Relaxed structures: InBTeF4

One point defect at a time was put into InBTeF4: In vacancy; Te-on-In antisite. The perfect cell has 28 atoms. Its lattice was held, and the atoms relaxed.

A neutral In vacancy in InBTeF4 (F-43m), 28-atom cell, relaxed in PBE:
{"group": "P-43m", "cell": {"a": 7.726}, "sites": [["B", "1a", 0, 0, 0], ["B", "3c", 0, 0.5, 0.5], ["F", "4e", 0.1056, 0.1056, 0.1056], ["F", "12i", 0.1057, 0.3943, 0.3943], ["In", "3d", 0, 0, 0.5], ["Te", "4e", 0.2359, 0.2359, 0.7641]]}

A neutral Te-on-In antisite in InBTeF4 (F-43m), 28-atom cell, relaxed in PBE:
{"group": "P-43m", "cell": {"a": 7.726}, "sites": [["B", "1a", 0, 0, 0], ["B", "3c", 0, 0.5, 0.5], ["F", "4e", 0.1056, 0.1056, 0.1056], ["F", "12i", 0.105, 0.394, 0.394], ["In", "3d", 0, 0, 0.5], ["Te", "1b", 0.5, 0.5, 0.5], ["Te", "4e", 0.2557, 0.2557, 0.7443]]}
